Relaxed structures from a DFT study of the aqueous cleavage of the Sc-O bond of Sc(OH)2(H2O)-OSc(OH)2(H2O) (a cluster model of Sc2O3) by HF with H3O⁺; 3 further explicit waters, its parts already together

They can include metastable forms and fragments. Learned potentials proposed many of the starting structures.

The reactants' complex (1 F, 18 H, 11 O and 2 Sc atoms, charge +1, singlet), relaxed in B3LYP-D4 in a continuum of water:
32
pbc="F F F"
O 0.016 -3.859 -0.496
Sc -0.18 -1.947 -0.618
O -1.166 -1.745 -2.576
O -2.209 -1.362 0.002
O 0.328 -1.13 1.238
Sc 1.044 0.79 1.61
O 1.655 0.603 3.42
O 2.81 0.173 0.464
O -0.974 1.507 2.08
F -2.244 1.198 -0.141
O -2.476 0.563 -2.721
O 1.44 -1 -1.377
O 0.381 1.435 -0.465
O 1.779 2.892 1.593
H 0.782 -4.42 -0.316
H -0.618 -1.872 -3.367
H -2.949 -1.71 -0.52
H -2.306 -0.361 -0.007
H 1.982 1.146 4.149
H 3.455 -0.384 0.927
H -1.42 1.155 2.866
H -1.609 1.415 1.311
H 1.933 3.352 0.753
H -2.033 1.235 -3.261
H -2.424 0.899 -1.791
H -1.649 -0.873 -2.701
H -0.15 -1.522 1.984
H 1.749 -1.138 -2.283
H -0.607 1.396 -0.525
H 0.715 0.766 -1.104
H 2.492 3.166 2.192
H 2.452 -0.368 -0.319

The products' complex (1 F, 18 H, 11 O and 2 Sc atoms, charge +1, singlet), relaxed in B3LYP-D4 in a continuum of water:
32
pbc="F F F"
O -0.45 1.865 3.917
Sc -0.28 0.874 2.277
O -1.623 -0.789 2.573
O 0.961 2.205 1.067
O -1.783 1.49 0.825
Sc -0.73 -1.749 -1.149
O -1.43 0.123 -1.349
O -1.398 -2.409 0.634
O 0.674 -1.865 -2.877
F -1.849 -2.881 -2.234
O 2.498 -0.024 -2.173
O 1.207 -0.456 2.234
O 0.632 1.847 -1.545
O 1.175 -1.404 -0.176
H -0.147 1.655 4.811
H -2.563 -0.582 2.696
H 1.911 2.235 1.26
H 0.871 2.128 0.072
H -2.127 0.285 -2.003
H -2.057 -3.117 0.667
H 0.311 -1.867 -3.776
H 1.419 -1.212 -2.859
H 1.217 -1.063 0.781
H 3.373 0.254 -2.483
H 1.956 0.794 -2.05
H -1.57 -1.484 1.805
H -1.78 2.427 0.574
H 1.203 -1.192 2.863
H -0.167 1.247 -1.568
H 0.405 2.625 -2.077
H 1.861 -0.925 -0.69
H -1.721 0.965 -0.044

An intermediate (1 F, 18 H, 11 O and 2 Sc atoms, charge +1, singlet), relaxed in B3LYP-D4 in a continuum of water:
32
pbc="F F F"
O -3.992 0.797 0.476
Sc -2.103 0.344 0.368
O -2.165 -1.019 2.062
O -1.9 1.363 -1.573
O -1.006 -1.134 -0.597
Sc 0.827 -1.893 0.073
O -0.061 -2.426 1.806
O 1.408 0.034 1.045
O 2.877 -2.433 0.789
F 0.859 -3.556 -0.911
O 0.819 3.207 -0.067
O -0.772 1.523 1.314
O 0.708 1.564 -2.17
O 1.786 -0.855 -1.668
H -4.712 0.656 -0.153
H -1.34 -1.639 2.048
H -2.331 2.223 -1.691
H -0.965 1.459 -1.906
H 0.449 -2.55 2.619
H 0.621 0.631 1.226
H 3.42 -3.071 0.3
H 3.486 -1.748 1.109
H 1.424 0.045 -1.897
H 1.653 3.263 0.424
H 0.218 2.649 0.499
H -2.948 -1.583 2.163
H -1.088 -1.137 -1.563
H -0.935 1.824 2.22
H 0.976 2.005 -2.99
H 0.885 2.214 -1.432
H 1.847 -1.344 -2.503
H 2.055 0.586 0.579

An intermediate (1 F, 18 H, 11 O and 2 Sc atoms, charge +1, singlet), relaxed in B3LYP-D4 in a continuum of water:
32
pbc="F F F"
O 1.204 1.626 3.509
Sc 0.35 0.808 1.97
O -0.244 -0.927 2.769
O -0.806 2.618 1.548
O -1.091 0.027 0.242
Sc -0.692 -2.01 -0.962
O -0.925 -2.703 1.076
O -0.219 -0.65 -2.625
O 1.444 -1.695 -0.505
F -2.576 -1.933 -1.401
O 1.224 1.462 -1.849
O 1.831 0.614 0.615
O -1.205 2.334 -1.097
O -0.249 -3.732 -1.766
H 1.586 2.503 3.644
H -0.646 -2.049 1.822
H -1.03 2.764 0.594
H -0.512 3.466 1.915
H -0.552 -3.569 1.299
H -0.961 -0.31 -3.149
H 2.073 -1.829 -1.23
H 1.686 -0.814 -0.07
H -0.892 -4.316 -2.192
H -1.239 0.786 -0.389
H 1.981 1.824 -2.334
H -0.061 -1.183 3.683
H -1.956 -0.105 0.668
H 2.742 0.805 0.883
H -0.332 2.227 -1.547
H -1.846 2.616 -1.766
H 1.549 1.211 -0.938
H 0.361 0.135 -2.417
